Relaxed structures from a DFT study of Te on As's site at the intrinsic stacking fault on (111) in GaAs (F-43m)

They can include metastable forms, forms that only their symmetry keeps from distorting, and reference structures, such as a clean host or a free molecule. Many lattices were held, and may come from another functional. Learned potentials proposed many of the starting structures, and made any amorphous part.

A periodic cell with the fault and a point defect at one site (95 As, 96 Ga and 1 Te atoms, charge +1), relaxed in r2SCAN:
192
Lattice="12.0318 -6.9465 0 0 13.8931 0 0 0 26.2312" pbc="T T T"
Ga 10.021 -3.47 0.004
Ga 6.022 3.477 0.003
Ga 2.006 10.413 0.004
Ga 4.196 -0.106 0.063
Ga 2.006 3.687 0.062
Ga 11.848 6.841 0.064
As 6.018 -3.474 2.446
As 10.019 -3.468 2.45
As 8.024 0.001 2.445
As 6.023 3.478 2.449
As 10.025 3.473 2.446
As 8.019 6.947 2.446
As 0 6.95 2.446
As 4.012 6.95 2.445
As 2.005 10.412 2.45
As 4.023 -0.007 2.484
As 2.005 3.489 2.484
As 12.019 6.94 2.485
Ga 12.016 -4.621 3.273
Ga 6.037 -1.168 3.289
Ga 10.028 -1.151 3.272
Ga 4.027 2.326 3.272
Ga 8.025 2.313 3.272
Ga 12.027 2.315 3.272
Ga 2.006 5.814 3.29
Ga 6.015 5.794 3.272
Ga 10.006 5.778 3.29
Ga 4.016 9.262 3.272
Ga 8.018 9.259 3.272
Ga 2.006 12.718 3.273
As 8.021 -4.63 5.722
As 2.005 -1.157 5.722
As 6.021 -1.159 5.733
As 10.027 -1.156 5.721
As -0.001 2.317 5.722
As 4.011 2.317 5.721
As 8.021 2.316 5.722
As 2.005 5.797 5.734
As 6.015 5.791 5.722
As 10.02 5.787 5.734
As -0.001 9.264 5.722
As 4.011 9.264 5.722
Ga 10.025 -5.787 6.542
Ga 4.012 -2.316 6.541
Ga 8.026 -2.317 6.546
Ga 2.005 1.159 6.538
Ga 6.018 1.16 6.541
Ga 10.027 1.159 6.541
Ga -0.001 4.635 6.541
Ga 4.012 4.634 6.541
Ga 8.016 4.629 6.546
Ga 2.005 8.112 6.546
Ga 6.016 8.106 6.541
Ga -0.001 11.577 6.542
As 10.026 -5.787 8.991
As 4.01 -2.314 8.99
As 8.023 -2.315 8.994
As 2.005 1.159 8.988
As 6.015 1.16 8.99
As 10.026 1.159 8.99
As -0.001 4.632 8.99
As 4.011 4.632 8.991
As 8.019 4.631 8.994
As 2.005 8.108 8.994
As 6.016 8.105 8.99
As 0 11.579 8.991
Ga 6.016 -3.472 9.811
Ga 10.028 -3.472 9.815
Ga 0 0.002 9.811
Ga 4.01 0.001 9.81
Ga 8.021 0.002 9.811
Ga 2.005 3.475 9.81
Ga 6.015 3.474 9.815
Ga 10.026 3.474 9.812
Ga 0 6.948 9.811
Ga 4.011 6.948 9.811
Ga 8.021 6.948 9.812
Ga 2.005 10.423 9.815
As 6.015 -3.473 12.275
As 10.026 -3.473 12.278
As 0 0.001 12.275
As 4.01 0.001 12.275
As 8.021 0.001 12.275
As 2.005 3.474 12.275
As 6.015 3.474 12.279
As 10.026 3.473 12.276
As -0.001 6.947 12.275
As 4.01 6.947 12.276
As 8.02 6.947 12.276
As 2.005 10.421 12.278
Ga 10.026 -5.789 13.098
Ga 4.01 -2.315 13.097
Ga 8.019 -2.315 13.096
Ga 2.004 1.158 13.097
Ga 6.015 1.157 13.098
Ga 10.026 1.158 13.098
Ga -0.001 4.632 13.097
Ga 4.009 4.632 13.098
Ga 8.021 4.632 13.097
Ga 12.03 4.632 13.098
Ga 2.004 8.103 13.096
Ga 6.015 8.105 13.098
As 10.026 -5.789 15.565
As 4.011 -2.316 15.564
As 8.018 -2.314 15.563
As 2.005 1.158 15.565
As 6.017 1.158 15.564
As 10.027 1.158 15.565
As 0 4.632 15.564
As 4.011 4.632 15.564
As 8.024 4.633 15.563
As 2.005 8.101 15.563
As 6.016 8.104 15.566
As 0 11.577 15.565
Ga 6.016 -3.473 16.381
Ga 10.023 -3.471 16.372
Ga 0 0 16.377
Ga 4.012 0 16.376
Ga 8.022 0.001 16.38
Ga 2.006 3.475 16.376
Ga 6.019 3.475 16.372
Ga 10.027 3.473 16.38
Ga 0 6.947 16.381
Ga 4.012 6.947 16.38
Ga 8.021 6.947 16.38
Ga 2.006 10.416 16.372
As 10.017 -3.468 18.827
As 4.013 -0.002 18.834
As 8.023 0 18.837
As 2.005 3.475 18.834
As 6.025 3.478 18.827
As 10.027 3.471 18.838
As -0.001 6.947 18.838
As 4.012 6.947 18.837
As 8.02 6.947 18.838
As 12.03 6.945 18.835
As 2.006 10.408 18.827
As 6.016 10.418 18.838
Ga 12.021 -4.625 19.624
Ga 6.019 -1.16 19.646
Ga 4.022 2.321 19.624
Ga 2.006 5.792 19.646
Ga 10.024 5.787 19.646
Ga 2.006 12.722 19.624
Ga 8.021 -4.632 19.651
Ga 10.027 -1.157 19.651
Ga 8.022 2.315 19.651
Ga 6.016 5.789 19.651
Ga -0.001 9.261 19.651
Ga 4.012 9.261 19.651
As 8.021 -4.632 22.112
As 12.002 -4.614 22.087
As 6.026 -1.164 22.107
As 10.027 -1.157 22.112
As 4.042 2.333 22.086
As 8.023 2.315 22.112
As 2.006 5.799 22.107
As 6.017 5.789 22.112
As 10.017 5.783 22.108
As 0 9.261 22.112
As 4.012 9.261 22.112
As 2.006 12.7 22.087
Ga 2.006 1.158 22.706
Ga 4.029 -2.318 22.924
Ga 8.029 -2.32 22.936
Ga 6.027 1.144 22.923
Ga 10.028 1.158 22.931
Ga 0.008 4.647 22.924
Ga 4.005 4.647 22.924
Ga 8.014 4.626 22.936
Ga 12.015 4.629 22.924
Ga 2.006 8.113 22.936
Ga 6.017 8.104 22.931
Ga 10.017 8.09 22.924
As 8.025 -2.317 25.393
As 12.004 -2.285 25.387
Te 2.006 1.158 25.393
As 6.057 1.167 25.386
As 10.028 1.158 25.389
As 8.018 4.629 25.393
As 12.02 4.592 25.387
As 4.039 4.661 25.386
As 2.006 8.108 25.393
As 6.017 8.105 25.389
As 9.987 8.113 25.387
As 4.023 11.538 25.386
Ga 8.047 -0.008 26.224
Ga 12.028 0.026 26.225
Ga 10.007 3.457 26.225
Ga 7.997 6.938 26.225
Ga 4.016 6.973 26.224
Ga 6.037 10.403 26.225
